Relaxed structures: Pm-3m LaPd3(111) on P63/mmc Ti2AlN(0001)

1 cell of LaPd3(111) on 4 of Ti2AlN(0001), with [1-10] along [11-20]; the film is strained by +0.6% and +0.6% in the plane and −0.4% along its normal. The learned potential PET-MAD placed the film on the substrate, for up to three pairs of terminations. DFT then relaxed up to 6 Å on each side of the interface, with the rest of the substrate held and the rest of the film rigid, and the same atoms of each slab alone.

The interface (8 Al, 5 La, 8 N, 15 Pd and 16 Ti atoms), relaxed in r2SCAN+rVV10:
52
Lattice="5.9503 0 0 -2.9751 5.1531 0 0 0 38.4" pbc="T T F"
Al 0.001 1.715 7.474
Al 2.976 1.715 7.474
Al -1.486 4.291 7.474
Al 1.489 4.291 7.474
Ti 1.487 0.858 9.702
Ti 4.462 0.858 9.702
Ti 0 3.434 9.702
Ti 2.975 3.434 9.702
N 2.974 0.001 10.874
N 5.949 0.001 10.874
N 1.486 2.577 10.874
N 4.462 2.577 10.874
Ti -0.001 1.718 12.035
Ti 2.974 1.718 12.035
Ti -1.489 4.294 12.035
Ti 1.487 4.294 12.035
Al 1.488 0.859 14.241
Al 4.463 0.859 14.241
Al 0 3.435 14.241
Al 2.975 3.435 14.241
Ti 0.006 1.713 16.474
Ti 2.977 1.712 16.472
Ti -1.483 4.293 16.472
Ti 1.492 4.29 16.458
N -1.485 2.573 17.643
N 1.49 2.577 17.629
N 0.006 5.148 17.631
N 2.974 5.149 17.629
Ti 1.486 0.858 18.816
Ti 4.462 0.864 18.759
Ti -0.006 3.43 18.759
Ti 2.981 3.43 18.758
Pd 0.049 1.686 21.003
Pd 2.923 1.694 20.997
Pd -1.495 4.348 20.997
La 1.48 4.295 21.484
La -1.485 2.572 23.611
Pd 0.035 0.014 23.654
Pd 2.94 0.018 23.657
Pd 1.491 2.536 23.655
La 1.487 0.855 26.056
Pd 4.462 0.853 26.055
Pd 0.001 3.432 26.055
Pd 2.975 3.432 26.056
La 1.488 4.293 28.449
Pd -0.034 1.735 28.461
Pd 3.014 1.74 28.459
Pd -1.487 4.255 28.459
Pd 0.023 0.013 30.761
Pd 2.951 0.017 30.759
Pd 1.491 2.557 30.756
La -1.489 2.584 30.974

The strained slab of Pm-3m LaPd3(111) alone (5 La and 15 Pd atoms), relaxed in r2SCAN+rVV10:
20
Lattice="5.9503 0 0 -2.9751 5.1531 0 0 0 23.04" pbc="T T F"
La 1.482 4.292 6.58
Pd 0.039 1.688 6.839
Pd 2.94 1.689 6.837
Pd -1.488 4.327 6.837
Pd 1.491 2.605 9.124
La 4.466 2.566 9.138
Pd 0.027 5.129 9.125
Pd 2.945 5.124 9.123
La 1.488 0.85 11.522
Pd 4.463 0.848 11.521
Pd 0.002 3.427 11.521
Pd 2.976 3.426 11.522
Pd -0.034 1.73 13.928
Pd 3.014 1.736 13.925
Pd -1.486 4.25 13.925
La 1.488 4.288 13.915
Pd 0.023 0.008 16.228
Pd 2.951 0.012 16.225
Pd 1.491 2.552 16.223
La -1.488 2.579 16.44

The interface (8 Al, 5 La, 8 N, 15 Pd and 16 Ti atoms), relaxed in r2SCAN+rVV10:
52
Lattice="5.9503 0 0 -2.9751 5.1531 0 0 0 38.4" pbc="T T F"
Ti 0.001 1.714 7.564
Ti 2.976 1.714 7.564
Ti -1.487 4.29 7.564
Ti 1.488 4.29 7.564
N 0 0.001 8.721
N 2.975 0.001 8.721
N -1.488 2.577 8.721
N 1.488 2.577 8.721
Ti 1.489 0.857 9.874
Ti 4.464 0.857 9.874
Ti 0.001 3.434 9.874
Ti 2.976 3.434 9.874
Al 0 1.718 12.095
Al 2.975 1.718 12.095
Al -1.488 4.294 12.095
Al 1.488 4.294 12.095
Ti 1.486 0.861 14.324
Ti 4.459 0.861 14.322
Ti -0.003 3.437 14.322
Ti 2.972 3.435 14.324
N 2.977 0.008 15.491
N 1.495 2.572 15.489
N 4.456 2.571 15.491
N -2.974 5.152 15.5
Ti 0.005 1.723 16.647
Ti -1.475 4.287 16.646
Ti 1.486 4.287 16.647
Ti 2.979 1.715 16.697
Al 1.433 0.824 18.837
Al 4.519 0.826 18.837
Al 2.978 3.499 18.837
Al -0.004 3.437 19.02
Pd 0 1.666 20.908
Pd -1.538 4.322 20.91
Pd 1.531 4.319 20.909
La 2.973 1.717 21.442
Pd 1.446 0.838 23.579
Pd 4.495 0.837 23.579
La -0.004 3.435 23.554
Pd 2.97 3.477 23.58
Pd 2.965 0.003 25.983
La 5.941 0.002 25.983
Pd 1.479 2.577 25.982
Pd 4.453 2.579 25.984
La 2.963 1.721 28.377
Pd -0.014 1.766 28.387
Pd -1.466 4.279 28.386
Pd 1.443 4.277 28.389
Pd 1.448 0.85 30.687
Pd 4.468 0.856 30.684
Pd 2.962 3.465 30.689
La -0.02 3.442 30.901
